Relaxed point defects in AgCu3Al4O8 (R-3m)

Each is one defect in a periodic cell, named by the atoms that it adds and removes. Nearby atoms may have rearranged, and its site needn't be the most stable one. Unless it was free, the lattice is the bulk crystal's, which may come from another functional.

N in place of one O atom (Ag12Al48Cu36NO95, charge -1), relaxed in r2SCAN:
192
Lattice="11.4126 -3.2945 5.771 11.4126 3.2945 -5.771 2.8531 8.2363 11.542" pbc="T T T"
O 11.383 3.264 -3.743
Al 12.841 4.155 -2.96
Al 8.555 1.649 -2.881
Al 11.413 1.649 -2.879
Al 17.123 1.646 -2.88
Al 14.267 1.65 -2.883
Al 9.985 4.123 -2.876
O 7.137 2.46 -1.887
O 9.96 2.453 -1.883
O 12.854 2.461 -1.902
O 15.691 2.452 -1.886
O 11.388 4.949 -1.884
Cu 2.857 0.009 -0.002
Ag 5.703 0.002 0.004
Cu 8.556 0.001 0.002
Ag 11.411 0.004 -0.007
Ag 17.122 0.001 0.002
Cu 19.973 0.002 0.007
Cu 4.276 2.464 -0.001
Cu 7.13 2.471 0.006
Cu 9.981 2.47 0.004
Cu 12.837 2.48 -0.012
Cu 15.697 2.471 0.002
Cu 18.548 2.47 0.007
Ag 8.556 4.941 0.006
Cu 11.403 4.937 -0.006
Ag 14.265 4.943 -0.007
O 2.887 -0.051 1.889
O 8.56 -0.016 1.894
O 14.27 -0.012 1.878
O 19.961 -0.019 1.899
O 4.343 2.47 1.89
O 7.132 2.48 1.898
O 10 2.481 1.894
O 12.824 2.482 1.885
O 15.703 2.481 1.892
O 18.519 2.48 1.898
O 21.358 2.477 1.893
O 11.412 4.928 1.891
O 17.114 4.928 1.895
O 12.851 7.42 1.891
O 5.717 -0.005 2.031
O 11.406 0.003 2.013
O 17.115 0.001 2.026
O 8.563 4.943 2.029
O 14.263 4.943 2.021
Al 8.562 -1.647 2.889
Al 17.115 -1.646 2.888
Al 4.282 0.824 2.886
Al 7.137 0.823 2.891
Al 9.988 0.824 2.886
Al 12.838 0.821 2.876
Al 15.688 0.824 2.885
Al 18.54 0.824 2.89
Al 5.706 3.295 2.892
Al 8.563 3.294 2.89
Al 11.412 3.295 2.884
Al 14.264 3.294 2.883
Al 17.114 3.295 2.889
Al 19.97 3.296 2.893
Al 7.135 5.766 2.886
Al 9.989 5.764 2.886
Al 12.838 5.764 2.882
Al 15.688 5.765 2.883
Al 18.54 5.768 2.889
Al 11.415 8.235 2.886
Al 14.264 8.236 2.884
O 2.871 1.638 3.749
O 14.261 1.647 3.74
O 11.413 6.589 3.747
O 17.112 6.592 3.745
O 12.852 -0.832 3.845
O 8.566 1.647 3.75
O 19.955 1.644 3.756
O 7.154 -0.836 3.886
O 9.976 -0.832 3.874
O 15.673 -0.833 3.872
O 5.722 1.659 3.887
O 11.415 1.663 3.872
O 17.11 1.662 3.882
O 4.296 4.112 3.872
O 7.126 4.114 3.883
O 10.002 4.112 3.883
O 12.825 4.11 3.878
O 15.7 4.112 3.88
O 18.523 4.114 3.883
O 21.408 4.113 3.873
O 8.564 6.607 3.88
O 14.264 6.604 3.877
O 12.853 9.051 3.882
Ag 11.418 -3.274 5.772
Cu 9.987 -0.823 5.773
Cu 12.835 -0.821 5.756
Cu 5.71 1.645 5.775
Ag 8.565 1.646 5.776
Cu 11.413 1.646 5.771
Ag 14.251 1.633 5.772
Cu 17.115 1.646 5.775
Cu 4.275 4.115 5.761
Cu 7.134 4.119 5.773
Cu 9.987 4.119 5.776
Cu 12.838 4.116 5.773
Cu 15.689 4.113 5.774
Cu 18.544 4.119 5.773
Cu 21.403 4.113 5.763
Ag 5.706 6.588 5.77
Cu 8.559 6.59 5.772
Ag 11.412 6.588 5.772
Cu 14.264 6.588 5.769
Ag 17.116 6.59 5.769
Cu 19.971 6.591 5.772
Cu 9.985 9.059 5.774
Cu 12.839 9.065 5.775
Cu 15.691 9.064 5.77
N 12.824 -0.814 7.583
O 17.13 1.638 7.666
O 11.387 1.68 7.663
O 4.264 4.126 7.659
O 7.142 4.129 7.664
O 9.964 4.138 7.667
O 12.849 4.137 7.666
O 15.685 4.135 7.666
O 18.563 4.128 7.663
O 21.387 4.125 7.662
O 8.556 6.576 7.664
O 14.264 6.575 7.66
O 19.977 6.571 7.663
O 9.995 9.066 7.665
O 12.817 9.061 7.667
O 15.707 9.058 7.661
O 18.541 9.057 7.666
O 8.546 1.655 7.802
O 14.279 1.689 7.799
O 5.705 6.588 7.794
O 11.406 6.592 7.797
O 17.123 6.589 7.793
O 22.826 6.588 7.799
Al 11.434 -0.012 8.591
Al 14.236 -0.018 8.583
Al 9.984 2.471 8.663
Al 12.835 2.47 8.664
Al 15.694 2.471 8.665
Al 5.704 4.943 8.655
Al 8.555 4.945 8.659
Al 11.41 4.945 8.658
Al 14.264 4.944 8.656
Al 17.121 4.944 8.653
Al 19.974 4.942 8.655
Al 7.129 7.414 8.657
Al 9.981 7.414 8.66
Al 12.835 7.414 8.655
Al 15.693 7.414 8.65
Al 18.549 7.412 8.655
Al 21.402 7.411 8.66
O 11.407 3.311 9.525
O 17.125 3.301 9.518
O 8.554 8.237 9.519
O 14.265 8.232 9.513
O 19.977 8.231 9.52
O 4.265 5.757 9.647
O 15.681 5.763 9.645
O 17.122 8.247 9.646
O 5.705 8.253 9.642
O 12.821 0.843 9.658
O 8.551 3.317 9.654
O 14.269 3.328 9.658
O 7.142 5.76 9.652
O 9.967 5.764 9.653
O 12.851 5.766 9.651
O 18.561 5.758 9.65
O 21.387 5.755 9.652
O 22.828 8.25 9.653
O 11.406 8.25 9.653
Cu 12.837 0.835 11.537
Ag 11.411 3.297 11.547
Cu 14.266 3.301 11.544
Cu 7.132 5.767 11.545
Cu 9.986 5.768 11.545
Cu 12.837 5.769 11.542
Cu 15.692 5.764 11.533
Cu 18.547 5.765 11.541
Cu 17.121 8.239 11.534
O 14.264 3.277 13.435
O 10.003 5.769 13.438
O 12.824 5.771 13.433
O 15.705 5.766 13.42
O 18.532 5.772 13.431
Al 12.841 4.117 14.43
Al 15.691 4.119 14.425
Al 14.269 6.591 14.42
Al 17.114 6.592 14.418
O 14.267 4.943 15.283
